Relaxed structures from a DFT study of these cases:
- a 2-atom Au cluster on bare Ge(100), with buckled dimers (p(2×2))
- a single Au adatom on bare Ge(100), with buckled dimers (p(2×2))
- a 3-atom Au cluster on bare Ge(100), with buckled dimers (p(2×2))
- a 4-atom Au cluster on bare Ge(100), with buckled dimers (p(2×2))
- a 5-atom Au cluster on bare Ge(100), with buckled dimers (p(2×2))
- a 6-atom Au cluster on bare Ge(100), with buckled dimers (p(2×2))

They can include metastable forms and reference structures, such as a clean host or a free molecule. Learned potentials proposed many of the starting structures, and made any amorphous part.

A slab (Au4Ge56H16), relaxed in PBEsol with the first 32 atoms held:
76
Lattice="11.3135 0 0 0 11.3135 0 0 0 28.2" pbc="T T F"
H 3.683 0.842 2.007
H 9.322 0.855 2
H 4.815 1.974 2.007
H 10.459 1.992 2
H 0.855 3.665 2
H 6.499 3.683 2.007
H 1.992 4.802 2
H 7.63 4.815 2.007
H 3.665 6.512 2
H 9.34 6.499 2.007
H 4.802 7.648 2
H 10.472 7.63 2.007
H 0.842 9.34 2.007
H 6.512 9.322 2
H 1.974 10.472 2.007
H 7.648 10.459 2
Ge 2.828 0 2.938
Ge 8.485 0 2.938
Ge 0 2.828 2.938
Ge 5.657 2.828 2.938
Ge 2.828 5.657 2.938
Ge 8.485 5.657 2.938
Ge 0 8.485 2.938
Ge 5.657 8.485 2.938
Ge 1.414 1.414 4.352
Ge 7.071 1.414 4.352
Ge 4.243 4.242 4.352
Ge 9.899 4.242 4.352
Ge 1.414 7.071 4.352
Ge 7.071 7.071 4.352
Ge 4.243 9.899 4.352
Ge 9.899 9.899 4.352
Ge 0.012 5.625 5.743
Ge 5.633 0.003 5.779
Ge 8.529 2.796 5.773
Ge 2.79 2.86 5.76
Ge 5.642 5.683 5.754
Ge 2.879 8.45 5.78
Ge 8.436 8.535 5.757
Ge 0.004 11.308 5.776
Ge 9.836 7.024 7.041
Ge 4.13 1.39 7.146
Ge 7.044 4.218 7.082
Ge 1.433 9.859 7.148
Ge 1.422 4.277 7.246
Ge 9.949 1.406 7.264
Ge 4.285 7.064 7.281
Ge 7.059 9.943 7.252
Ge 5.645 2.786 8.435
Ge 0.005 8.326 8.428
Ge 8.431 5.648 8.489
Ge 8.507 0.018 8.697
Ge 0.078 2.825 8.717
Ge 2.886 5.618 8.728
Ge 5.645 8.556 8.737
Ge 2.761 11.285 8.664
Ge 9.921 9.688 9.905
Ge 7.056 1.543 9.98
Ge 9.867 4.309 9.987
Ge 4.247 4.021 10.075
Ge 7.222 7.181 10.078
Ge 1.615 7.267 10.079
Ge 4.191 9.973 10.168
Ge 1.617 1.619 10.285
Ge 6.332 5.044 10.816
Ge 10.785 6.409 10.843
Ge 0.766 10.46 10.857
Ge 5.207 0.603 11.329
Ge 8.077 3.353 11.396
Ge 8.993 7.994 11.631
Ge 2.543 8.907 11.752
Au 11.003 1.053 11.894
Ge 3.42 2.442 11.885
Au 9.218 10.291 12.504
Au 8.633 1.552 12.903
Au 6.634 11.016 13.048

A slab (Au4Ge56H16), relaxed in rev-vdW-DF2 with the first 32 atoms held:
76
Lattice="11.3135 0 0 0 11.3135 0 0 0 28.2" pbc="T T F"
H 3.683 0.842 2.007
H 9.322 0.855 2
H 4.815 1.974 2.007
H 10.459 1.992 2
H 0.855 3.665 2
H 6.499 3.683 2.007
H 1.992 4.802 2
H 7.63 4.815 2.007
H 3.665 6.512 2
H 9.34 6.499 2.007
H 4.802 7.648 2
H 10.472 7.63 2.007
H 0.842 9.34 2.007
H 6.512 9.322 2
H 1.974 10.472 2.007
H 7.648 10.459 2
Ge 2.828 0 2.938
Ge 8.485 0 2.938
Ge 0 2.828 2.938
Ge 5.657 2.828 2.938
Ge 2.828 5.657 2.938
Ge 8.485 5.657 2.938
Ge 0 8.485 2.938
Ge 5.657 8.485 2.938
Ge 1.414 1.414 4.352
Ge 7.071 1.414 4.352
Ge 4.243 4.242 4.352
Ge 9.899 4.242 4.352
Ge 1.414 7.071 4.352
Ge 7.071 7.071 4.352
Ge 4.243 9.899 4.352
Ge 9.899 9.899 4.352
Ge 0 -0.001 5.798
Ge 5.639 0.004 5.807
Ge 8.524 2.799 5.807
Ge 2.793 2.856 5.794
Ge 0.013 5.623 5.771
Ge 5.648 5.679 5.787
Ge 2.877 8.452 5.806
Ge 8.441 8.529 5.792
Ge 9.862 7.034 7.108
Ge 4.155 1.403 7.21
Ge 7.061 4.233 7.161
Ge 1.442 9.883 7.188
Ge 9.941 1.401 7.316
Ge 1.414 4.268 7.302
Ge 4.282 7.062 7.331
Ge 7.06 9.941 7.309
Ge 0.03 8.356 8.497
Ge 5.653 2.808 8.551
Ge 8.459 5.668 8.593
Ge 2.78 11.287 8.721
Ge 8.508 0.011 8.788
Ge 0.068 2.809 8.801
Ge 2.869 5.625 8.802
Ge 5.632 8.559 8.814
Ge 9.921 9.674 10.009
Ge 7.047 1.521 10.108
Ge 9.852 4.269 10.134
Ge 4.183 4.016 10.207
Ge 7.188 7.17 10.19
Ge 1.593 7.263 10.183
Ge 4.16 9.947 10.279
Ge 1.598 1.568 10.368
Ge 6.266 5.044 10.991
Ge 10.775 6.366 11.02
Ge 0.715 10.449 11.083
Ge 5.183 0.582 11.462
Ge 8.039 3.323 11.569
Ge 8.969 8.018 11.756
Ge 2.551 8.856 11.933
Ge 3.347 2.43 12.042
Au 11.011 1.079 12.151
Au 9.215 10.281 12.779
Au 8.617 1.582 13.189
Au 6.567 10.992 13.255

A slab (Au4Ge56H16), relaxed in PBEsol with the first 32 atoms held:
76
Lattice="11.3135 0 0 0 11.3135 0 0 0 28.2" pbc="T T F"
H 3.683 0.842 2.007
H 9.322 0.855 2
H 4.815 1.974 2.007
H 10.459 1.992 2
H 0.855 3.665 2
H 6.499 3.683 2.007
H 1.992 4.802 2
H 7.63 4.815 2.007
H 3.665 6.512 2
H 9.34 6.499 2.007
H 4.802 7.648 2
H 10.472 7.63 2.007
H 0.842 9.34 2.007
H 6.512 9.322 2
H 1.974 10.472 2.007
H 7.648 10.459 2
Ge 2.828 0 2.938
Ge 8.485 0 2.938
Ge 0 2.828 2.938
Ge 5.657 2.828 2.938
Ge 2.828 5.657 2.938
Ge 8.485 5.657 2.938
Ge 0 8.485 2.938
Ge 5.657 8.485 2.938
Ge 1.414 1.414 4.352
Ge 7.071 1.414 4.352
Ge 4.243 4.242 4.352
Ge 9.899 4.242 4.352
Ge 1.414 7.071 4.352
Ge 7.071 7.071 4.352
Ge 4.243 9.899 4.352
Ge 9.899 9.899 4.352
Ge 8.519 2.793 5.757
Ge 2.796 2.878 5.781
Ge 0.015 5.637 5.759
Ge 5.648 5.655 5.78
Ge 2.869 8.441 5.759
Ge 8.441 8.526 5.766
Ge 0.006 11.305 5.758
Ge 5.658 11.311 5.76
Ge 4.168 1.368 7.118
Ge 7.042 4.155 7.13
Ge 9.856 7.048 7.08
Ge 1.419 9.838 7.106
Ge 9.968 1.441 7.215
Ge 1.416 4.297 7.285
Ge 4.26 7.067 7.268
Ge 7.033 9.923 7.253
Ge 8.443 5.622 8.475
Ge 11.267 8.436 8.485
Ge 2.744 11.301 8.515
Ge 8.538 0.013 8.611
Ge 5.529 2.798 8.563
Ge 0.046 2.847 8.726
Ge 5.585 8.548 8.736
Ge 2.825 5.726 8.781
Ge 7.365 1.757 9.894
Ge 9.999 9.899 9.949
Ge 9.87 4.347 10.029
Ge 7.103 7.061 10.01
Ge 1.523 1.419 10.082
Ge 4.085 9.995 10.104
Ge 4.156 4.115 10.177
Ge 1.594 7.448 10.157
Ge 6.361 4.911 10.899
Ge 10.775 6.484 10.854
Ge 5.011 0.768 11.01
Ge 8.909 8.133 11.291
Ge 0.406 10.95 11.366
Ge 3.188 2.391 11.722
Ge 8.237 3.335 11.687
Ge 2.342 9.187 11.851
Au 7.189 0.763 12.199
Au 9.989 0.402 12.881
Au 8.235 9.547 13.083
Au 7.94 0.354 14.674

A slab (Au4Ge56H16), relaxed in rev-vdW-DF2 with the first 32 atoms held:
76
Lattice="11.3135 0 0 0 11.3135 0 0 0 28.2" pbc="T T F"
H 3.683 0.842 2.007
H 9.322 0.855 2
H 4.815 1.974 2.007
H 10.459 1.992 2
H 0.855 3.665 2
H 6.499 3.683 2.007
H 1.992 4.802 2
H 7.63 4.815 2.007
H 3.665 6.512 2
H 9.34 6.499 2.007
H 4.802 7.648 2
H 10.472 7.63 2.007
H 0.842 9.34 2.007
H 6.512 9.322 2
H 1.974 10.472 2.007
H 7.648 10.459 2
Ge 2.828 0 2.938
Ge 8.485 0 2.938
Ge 0 2.828 2.938
Ge 5.657 2.828 2.938
Ge 2.828 5.657 2.938
Ge 8.485 5.657 2.938
Ge 0 8.485 2.938
Ge 5.657 8.485 2.938
Ge 1.414 1.414 4.352
Ge 7.071 1.414 4.352
Ge 4.243 4.242 4.352
Ge 9.899 4.242 4.352
Ge 1.414 7.071 4.352
Ge 7.071 7.071 4.352
Ge 4.243 9.899 4.352
Ge 9.899 9.899 4.352
Ge 5.655 0.004 5.793
Ge 8.516 2.793 5.792
Ge 2.8 2.874 5.814
Ge 0.014 5.636 5.785
Ge 5.649 5.654 5.809
Ge 2.868 8.444 5.79
Ge 8.446 8.524 5.8
Ge 0.003 11.308 5.785
Ge 9.873 7.054 7.142
Ge 4.178 1.379 7.194
Ge 7.051 4.169 7.195
Ge 1.425 9.855 7.158
Ge 9.96 1.433 7.276
Ge 1.412 4.292 7.334
Ge 4.261 7.066 7.321
Ge 7.036 9.93 7.306
Ge 8.457 5.638 8.562
Ge 11.292 8.443 8.561
Ge 2.741 11.311 8.612
Ge 8.534 0.006 8.716
Ge 5.552 2.808 8.668
Ge 0.043 2.837 8.806
Ge 5.593 8.55 8.81
Ge 2.821 5.717 8.856
Ge 7.364 1.735 10.064
Ge 9.862 4.321 10.141
Ge 7.085 7.049 10.115
Ge 10.001 9.874 10.061
Ge 1.5 1.414 10.212
Ge 4.075 9.971 10.209
Ge 4.123 4.104 10.299
Ge 1.596 7.43 10.262
Ge 10.784 6.434 11.024
Ge 6.327 4.912 11.064
Ge 4.967 0.749 11.18
Ge 8.903 8.101 11.432
Ge 0.404 10.919 11.517
Ge 3.132 2.413 11.91
Ge 8.244 3.336 11.875
Ge 2.368 9.14 12.022
Au 7.152 0.693 12.384
Au 10.028 0.386 13.102
Au 8.25 9.47 13.293
Au 7.915 0.311 14.897

A slab (Au5Ge56H16), relaxed in r2SCAN+rVV10 with the first 32 atoms held:
77
Lattice="11.3135 0 0 0 11.3135 0 0 0 28.2" pbc="T T F"
H 3.683 0.842 2.007
H 9.322 0.855 2
H 4.815 1.974 2.007
H 10.459 1.992 2
H 0.855 3.665 2
H 6.499 3.683 2.007
H 1.992 4.802 2
H 7.63 4.815 2.007
H 3.665 6.512 2
H 9.34 6.499 2.007
H 4.802 7.648 2
H 10.472 7.63 2.007
H 0.842 9.34 2.007
H 6.512 9.322 2
H 1.974 10.472 2.007
H 7.648 10.459 2
Ge 2.828 0 2.938
Ge 8.485 0 2.938
Ge 0 2.828 2.938
Ge 5.657 2.828 2.938
Ge 2.828 5.657 2.938
Ge 8.485 5.657 2.938
Ge 0 8.485 2.938
Ge 5.657 8.485 2.938
Ge 1.414 1.414 4.352
Ge 7.071 1.414 4.352
Ge 4.243 4.242 4.352
Ge 9.899 4.242 4.352
Ge 1.414 7.071 4.352
Ge 7.071 7.071 4.352
Ge 4.243 9.899 4.352
Ge 9.899 9.899 4.352
Ge 0.024 5.622 5.747
Ge 8.456 8.517 5.745
Ge 11.311 0.004 5.774
Ge 2.801 2.848 5.757
Ge 8.504 2.801 5.762
Ge 5.625 5.693 5.76
Ge 2.854 8.47 5.766
Ge 5.677 11.298 5.762
Ge 9.908 7.083 7.048
Ge 4.22 1.4 7.102
Ge 7.055 4.253 7.084
Ge 1.45 9.895 7.144
Ge 9.896 1.394 7.24
Ge 1.416 4.241 7.244
Ge 7.066 9.897 7.243
Ge 4.248 7.096 7.267
Ge 8.48 5.685 8.419
Ge 5.614 2.865 8.468
Ge 0.004 8.455 8.465
Ge 2.85 0.002 8.57
Ge 0.011 2.803 8.67
Ge 2.823 5.68 8.702
Ge 8.498 11.266 8.696
Ge 5.662 8.514 8.75
Ge 6.87 1.36 9.921
Ge 9.914 4.394 9.894
Ge 1.514 1.41 10.05
Ge 9.93 9.716 9.999
Ge 4.131 4.099 10.075
Ge 1.277 7.033 10.081
Ge 7.233 7.101 10.055
Ge 4.33 10.067 10.206
Ge 6.231 5.044 10.865
Ge 2.186 9.139 10.944
Ge 8 3.294 11.008
Ge 0.396 10.883 11.243
Ge 10.905 5.903 11.597
Ge 8.997 8.011 11.584
Ge 5.229 0.599 11.731
Ge 3.025 2.529 11.668
Au 1.111 4.03 12.399
Au 7.6 1.183 12.566
Au 9.874 2.976 12.614
Au 7.981 9.853 12.812
Au 10.185 0.313 12.959

A slab (Au5Ge56H16, net moment 1 μB), relaxed in r2SCAN+rVV10 with the first 32 atoms held:
77
Lattice="11.3135 0 0 0 11.3135 0 0 0 28.2" pbc="T T F"
H 3.683 0.842 2.007
H 9.322 0.855 2
H 4.815 1.974 2.007
H 10.459 1.992 2
H 0.855 3.665 2
H 6.499 3.683 2.007
H 1.992 4.802 2
H 7.63 4.815 2.007
H 3.665 6.512 2
H 9.34 6.499 2.007
H 4.802 7.648 2
H 10.472 7.63 2.007
H 0.842 9.34 2.007
H 6.512 9.322 2
H 1.974 10.472 2.007
H 7.648 10.459 2
Ge 2.828 0 2.938
Ge 8.485 0 2.938
Ge 0 2.828 2.938
Ge 5.657 2.828 2.938
Ge 2.828 5.657 2.938
Ge 8.485 5.657 2.938
Ge 0 8.485 2.938
Ge 5.657 8.485 2.938
Ge 1.414 1.414 4.352
Ge 7.071 1.414 4.352
Ge 4.243 4.242 4.352
Ge 9.899 4.242 4.352
Ge 1.414 7.071 4.352
Ge 7.071 7.071 4.352
Ge 4.243 9.899 4.352
Ge 9.899 9.899 4.352
Ge 8.454 8.507 5.746
Ge 11.285 0.038 5.759
Ge 2.819 2.841 5.767
Ge 8.517 2.794 5.758
Ge 0.041 5.62 5.751
Ge 5.631 5.68 5.765
Ge 2.831 8.465 5.762
Ge 5.681 11.303 5.763
Ge 9.919 7.077 7.043
Ge 4.257 1.417 7.124
Ge 7.086 4.231 7.075
Ge 1.403 9.927 7.088
Ge 7.081 9.912 7.24
Ge 9.911 1.43 7.284
Ge 1.411 4.211 7.261
Ge 4.205 7.056 7.252
Ge 8.553 5.621 8.404
Ge 11.236 8.553 8.424
Ge 5.649 2.903 8.504
Ge 2.822 11.308 8.476
Ge 5.632 8.502 8.64
Ge 8.496 0.011 8.73
Ge 2.772 5.637 8.727
Ge 0.045 2.796 8.79
Ge 7.144 6.986 9.809
Ge 1.183 7.119 9.903
Ge 4.199 9.982 9.987
Ge 1.535 1.278 10.117
Ge 6.907 1.38 10.053
Ge 4.204 4.113 10.085
Ge 9.889 4.351 10.103
Ge 9.936 9.834 10.091
Ge 7.759 3.486 10.913
Ge 6.02 5.305 11.249
Ge 2.371 8.832 11.199
Ge 10.665 6.299 11.445
Ge 8.657 8.131 11.396
Ge 0.579 10.68 11.38
Ge 3.338 2.266 11.513
Ge 5.267 0.268 11.553
Au 6.889 9.829 12.356
Au 3.838 7.505 12.659
Au 2.154 3.888 12.807
Au 1.391 6.427 12.763
Au 6.486 7.187 12.758

A slab (Au5Ge56H16, net moment 1 μB), relaxed in r2SCAN+rVV10 with the first 32 atoms held:
77
Lattice="11.3135 0 0 0 11.3135 0 0 0 28.2" pbc="T T F"
H 3.683 0.842 2.007
H 9.322 0.855 2
H 4.815 1.974 2.007
H 10.459 1.992 2
H 0.855 3.665 2
H 6.499 3.683 2.007
H 1.992 4.802 2
H 7.63 4.815 2.007
H 3.665 6.512 2
H 9.34 6.499 2.007
H 4.802 7.648 2
H 10.472 7.63 2.007
H 0.842 9.34 2.007
H 6.512 9.322 2
H 1.974 10.472 2.007
H 7.648 10.459 2
Ge 2.828 0 2.938
Ge 8.485 0 2.938
Ge 0 2.828 2.938
Ge 5.657 2.828 2.938
Ge 2.828 5.657 2.938
Ge 8.485 5.657 2.938
Ge 0 8.485 2.938
Ge 5.657 8.485 2.938
Ge 1.414 1.414 4.352
Ge 7.071 1.414 4.352
Ge 4.243 4.242 4.352
Ge 9.899 4.242 4.352
Ge 1.414 7.071 4.352
Ge 7.071 7.071 4.352
Ge 4.243 9.899 4.352
Ge 9.899 9.899 4.352
Ge 11.293 0.024 5.758
Ge 2.812 2.845 5.759
Ge 8.514 2.805 5.758
Ge 0.021 5.634 5.756
Ge 5.634 5.684 5.762
Ge 2.86 8.458 5.76
Ge 8.449 8.514 5.752
Ge 5.676 11.285 5.759
Ge 4.244 1.403 7.1
Ge 7.077 4.243 7.084
Ge 9.886 7.077 7.075
Ge 1.435 9.919 7.082
Ge 1.415 4.238 7.239
Ge 9.896 1.406 7.258
Ge 4.251 7.075 7.269
Ge 7.066 9.896 7.256
Ge 0.029 8.475 8.415
Ge 5.667 2.838 8.456
Ge 8.471 5.673 8.472
Ge 2.857 11.279 8.506
Ge 8.457 0.022 8.721
Ge 0.006 2.814 8.7
Ge 2.83 5.632 8.69
Ge 5.64 8.526 8.737
Ge 1.338 7.122 9.948
Ge 4.283 4.121 9.976
Ge 9.87 4.324 10.029
Ge 7.13 7.031 10.025
Ge 9.917 9.788 10.006
Ge 6.843 1.336 10.093
Ge 1.553 1.433 10.065
Ge 4.271 10.077 10.102
Ge 7.781 3.429 10.902
Ge 0.695 10.638 10.902
Ge 6.052 5.229 11.288
Ge 9.033 7.907 11.327
Ge 2.464 8.874 11.273
Ge 3.45 2.271 11.408
Ge 10.862 6.15 11.354
Ge 5.221 0.39 11.783
Au 2.783 3.65 13.242
Au 0.844 5.635 13.278
Au 4.785 5.63 13.262
Au 2.809 7.644 13.282
Au 2.828 5.656 15.136

A slab (Au5Ge56H16, net moment 1 μB), relaxed in r2SCAN+rVV10 with the first 32 atoms held:
77
Lattice="11.3135 0 0 0 11.3135 0 0 0 28.2" pbc="T T F"
H 3.683 0.842 2.007
H 9.322 0.855 2
H 4.815 1.974 2.007
H 10.459 1.992 2
H 0.855 3.665 2
H 6.499 3.683 2.007
H 1.992 4.802 2
H 7.63 4.815 2.007
H 3.665 6.512 2
H 9.34 6.499 2.007
H 4.802 7.648 2
H 10.472 7.63 2.007
H 0.842 9.34 2.007
H 6.512 9.322 2
H 1.974 10.472 2.007
H 7.648 10.459 2
Ge 2.828 0 2.938
Ge 8.485 0 2.938
Ge 0 2.828 2.938
Ge 5.657 2.828 2.938
Ge 2.828 5.657 2.938
Ge 8.485 5.657 2.938
Ge 0 8.485 2.938
Ge 5.657 8.485 2.938
Ge 1.414 1.414 4.352
Ge 7.071 1.414 4.352
Ge 4.243 4.242 4.352
Ge 9.899 4.242 4.352
Ge 1.414 7.071 4.352
Ge 7.071 7.071 4.352
Ge 4.243 9.899 4.352
Ge 9.899 9.899 4.352
Ge 8.513 2.817 5.746
Ge 2.842 8.467 5.744
Ge 11.292 0.019 5.77
Ge 2.805 2.828 5.76
Ge 0.006 5.651 5.761
Ge 5.678 5.659 5.765
Ge 8.465 8.509 5.772
Ge 5.657 11.298 5.751
Ge 4.208 1.369 7.126
Ge 7.142 4.255 7.142
Ge 9.907 7.094 7.139
Ge 1.39 9.862 7.114
Ge 9.881 1.427 7.231
Ge 1.379 4.212 7.206
Ge 4.274 7.094 7.181
Ge 7.064 9.934 7.226
Ge 5.665 2.807 8.434
Ge 2.879 5.617 8.525
Ge 2.762 11.268 8.534
Ge 8.567 5.679 8.578
Ge 11.26 8.533 8.564
Ge 8.43 0.059 8.685
Ge 11.276 2.83 8.705
Ge 5.681 8.494 8.661
Ge 1.439 7.067 9.843
Ge 4.363 4.236 9.883
Ge 1.348 1.28 10.038
Ge 7.081 6.995 10.025
Ge 7.126 1.668 10.104
Ge 9.727 4.165 10.147
Ge 4.224 9.955 10.062
Ge 9.954 10.022 10.068
Ge 5 0.802 10.962
Ge 3.139 2.528 11.159
Ge 0.15 5.58 11.316
Ge 8.59 8.419 11.337
Ge 6.064 5.206 11.383
Ge 2.852 8.355 11.386
Ge 11.195 0.13 11.686
Ge 7.982 3.348 11.816
Au 4.305 6.574 12.436
Au 1.936 4.201 12.489
Au 10.317 7.337 12.624
Au 1.091 9.536 12.615
Au 1.664 6.811 13.167

A slab (Au5Ge56H16), relaxed in PBEsol with the first 32 atoms held:
77
Lattice="11.3135 0 0 0 11.3135 0 0 0 28.2" pbc="T T F"
H 3.683 0.842 2.007
H 9.322 0.855 2
H 4.815 1.974 2.007
H 10.459 1.992 2
H 0.855 3.665 2
H 6.499 3.683 2.007
H 1.992 4.802 2
H 7.63 4.815 2.007
H 3.665 6.512 2
H 9.34 6.499 2.007
H 4.802 7.648 2
H 10.472 7.63 2.007
H 0.842 9.34 2.007
H 6.512 9.322 2
H 1.974 10.472 2.007
H 7.648 10.459 2
Ge 2.828 0 2.938
Ge 8.485 0 2.938
Ge 0 2.828 2.938
Ge 5.657 2.828 2.938
Ge 2.828 5.657 2.938
Ge 8.485 5.657 2.938
Ge 0 8.485 2.938
Ge 5.657 8.485 2.938
Ge 1.414 1.414 4.352
Ge 7.071 1.414 4.352
Ge 4.243 4.242 4.352
Ge 9.899 4.242 4.352
Ge 1.414 7.071 4.352
Ge 7.071 7.071 4.352
Ge 4.243 9.899 4.352
Ge 9.899 9.899 4.352
Ge 0.02 5.628 5.749
Ge 8.458 8.514 5.749
Ge 11.311 0 5.78
Ge 8.505 2.802 5.768
Ge 2.801 2.851 5.757
Ge 5.623 5.694 5.771
Ge 2.853 8.47 5.772
Ge 5.676 11.301 5.766
Ge 4.22 1.407 7.11
Ge 7.067 4.261 7.102
Ge 9.917 7.091 7.066
Ge 9.889 1.386 7.246
Ge 1.413 4.245 7.239
Ge 1.449 9.894 7.16
Ge 7.059 9.891 7.241
Ge 4.247 7.1 7.281
Ge 5.605 2.89 8.491
Ge 8.467 5.718 8.45
Ge 0.005 8.462 8.509
Ge 2.851 0.005 8.584
Ge 0.018 2.797 8.662
Ge 2.798 5.691 8.707
Ge 8.489 11.25 8.702
Ge 5.654 8.526 8.767
Ge 6.783 1.273 9.91
Ge 9.922 4.388 9.889
Ge 9.894 9.702 10.048
Ge 1.509 1.415 10.064
Ge 4.082 4.098 10.085
Ge 1.241 6.991 10.133
Ge 7.224 7.124 10.096
Ge 4.307 10.068 10.229
Ge 6.19 5.048 10.833
Ge 7.931 3.279 10.915
Ge 2.13 9.148 10.927
Ge 0.352 10.91 11.267
Ge 3.054 2.495 11.688
Ge 10.868 5.853 11.684
Ge 8.992 7.986 11.662
Ge 5.179 0.585 11.818
Au 9.914 3.181 12.449
Au 1.191 4.022 12.393
Au 7.61 1.21 12.454
Au 10.192 0.558 12.941
Au 8.171 9.938 12.86

A slab (Au5Ge56H16), relaxed in rev-vdW-DF2 with the first 32 atoms held:
77
Lattice="11.3135 0 0 0 11.3135 0 0 0 28.2" pbc="T T F"
H 3.683 0.842 2.007
H 9.322 0.855 2
H 4.815 1.974 2.007
H 10.459 1.992 2
H 0.855 3.665 2
H 6.499 3.683 2.007
H 1.992 4.802 2
H 7.63 4.815 2.007
H 3.665 6.512 2
H 9.34 6.499 2.007
H 4.802 7.648 2
H 10.472 7.63 2.007
H 0.842 9.34 2.007
H 6.512 9.322 2
H 1.974 10.472 2.007
H 7.648 10.459 2
Ge 2.828 0 2.938
Ge 8.485 0 2.938
Ge 0 2.828 2.938
Ge 5.657 2.828 2.938
Ge 2.828 5.657 2.938
Ge 8.485 5.657 2.938
Ge 0 8.485 2.938
Ge 5.657 8.485 2.938
Ge 1.414 1.414 4.352
Ge 7.071 1.414 4.352
Ge 4.243 4.242 4.352
Ge 9.899 4.242 4.352
Ge 1.414 7.071 4.352
Ge 7.071 7.071 4.352
Ge 4.243 9.899 4.352
Ge 9.899 9.899 4.352
Ge 8.503 2.808 5.797
Ge 2.801 2.851 5.786
Ge 0.021 5.629 5.786
Ge 5.628 5.684 5.796
Ge 2.838 8.475 5.805
Ge 8.46 8.515 5.783
Ge 0.003 11.31 5.81
Ge 5.682 11.296 5.791
Ge 9.915 7.091 7.141
Ge 4.224 1.401 7.157
Ge 7.058 4.252 7.173
Ge 1.429 9.885 7.245
Ge 9.908 1.403 7.286
Ge 1.417 4.243 7.299
Ge 4.231 7.08 7.31
Ge 7.068 9.896 7.299
Ge 5.612 2.855 8.582
Ge 8.467 5.704 8.555
Ge 11.296 8.458 8.648
Ge 2.855 0.012 8.663
Ge 0.028 2.801 8.757
Ge 2.817 5.669 8.8
Ge 5.644 8.492 8.796
Ge 8.513 11.281 8.759
Ge 6.891 1.327 10.046
Ge 9.98 4.43 10.031
Ge 1.557 1.455 10.189
Ge 4.102 4.074 10.22
Ge 7.229 7.175 10.193
Ge 9.847 9.737 10.185
Ge 1.268 6.978 10.271
Ge 4.354 10.044 10.285
Ge 6.207 5.084 10.985
Ge 8.014 3.305 11.09
Ge 2.203 9.12 11.082
Ge 0.389 10.91 11.351
Ge 5.399 0.456 11.911
Ge 3.085 2.491 11.916
Ge 10.849 5.924 11.889
Ge 8.807 8.193 11.897
Au 1.252 4.11 12.597
Au 7.215 10.04 12.597
Au 7.996 1.336 12.775
Au 9.954 3.333 12.793
Au 10.642 0.691 13.226

A slab (Au5Ge56H16, net moment 1 μB), relaxed in PBEsol with the first 32 atoms held:
77
Lattice="11.3135 0 0 0 11.3135 0 0 0 28.2" pbc="T T F"
H 3.683 0.842 2.007
H 9.322 0.855 2
H 4.815 1.974 2.007
H 10.459 1.992 2
H 0.855 3.665 2
H 6.499 3.683 2.007
H 1.992 4.802 2
H 7.63 4.815 2.007
H 3.665 6.512 2
H 9.34 6.499 2.007
H 4.802 7.648 2
H 10.472 7.63 2.007
H 0.842 9.34 2.007
H 6.512 9.322 2
H 1.974 10.472 2.007
H 7.648 10.459 2
Ge 2.828 0 2.938
Ge 8.485 0 2.938
Ge 0 2.828 2.938
Ge 5.657 2.828 2.938
Ge 2.828 5.657 2.938
Ge 8.485 5.657 2.938
Ge 0 8.485 2.938
Ge 5.657 8.485 2.938
Ge 1.414 1.414 4.352
Ge 7.071 1.414 4.352
Ge 4.243 4.242 4.352
Ge 9.899 4.242 4.352
Ge 1.414 7.071 4.352
Ge 7.071 7.071 4.352
Ge 4.243 9.899 4.352
Ge 9.899 9.899 4.352
Ge 11.291 0.022 5.765
Ge 2.811 2.846 5.765
Ge 8.513 2.805 5.765
Ge 0.015 5.639 5.764
Ge 5.634 5.684 5.769
Ge 2.86 8.457 5.765
Ge 8.448 8.514 5.758
Ge 5.677 11.285 5.762
Ge 4.25 1.405 7.106
Ge 7.083 4.25 7.099
Ge 9.885 7.088 7.093
Ge 1.439 9.92 7.093
Ge 1.404 4.234 7.244
Ge 9.887 1.399 7.267
Ge 4.244 7.07 7.278
Ge 7.058 9.892 7.262
Ge 0.034 8.482 8.446
Ge 5.669 2.844 8.477
Ge 8.478 5.68 8.5
Ge 2.858 11.286 8.519
Ge 8.443 0.017 8.734
Ge 11.309 2.808 8.71
Ge 2.817 5.626 8.698
Ge 5.63 8.527 8.748
Ge 4.261 4.115 9.994
Ge 7.12 7.038 10.044
Ge 1.327 7.104 9.975
Ge 9.883 9.773 10.033
Ge 6.806 1.3 10.114
Ge 1.547 1.43 10.076
Ge 9.857 4.308 10.052
Ge 4.268 10.08 10.12
Ge 7.737 3.42 10.878
Ge 0.684 10.617 10.888
Ge 6.032 5.232 11.298
Ge 2.458 8.864 11.288
Ge 3.437 2.262 11.437
Ge 10.839 6.142 11.384
Ge 9.009 7.903 11.38
Ge 5.197 0.38 11.827
Au 2.754 3.668 13.248
Au 0.832 5.644 13.306
Au 4.74 5.617 13.261
Au 2.787 7.62 13.296
Au 2.808 5.644 15.146
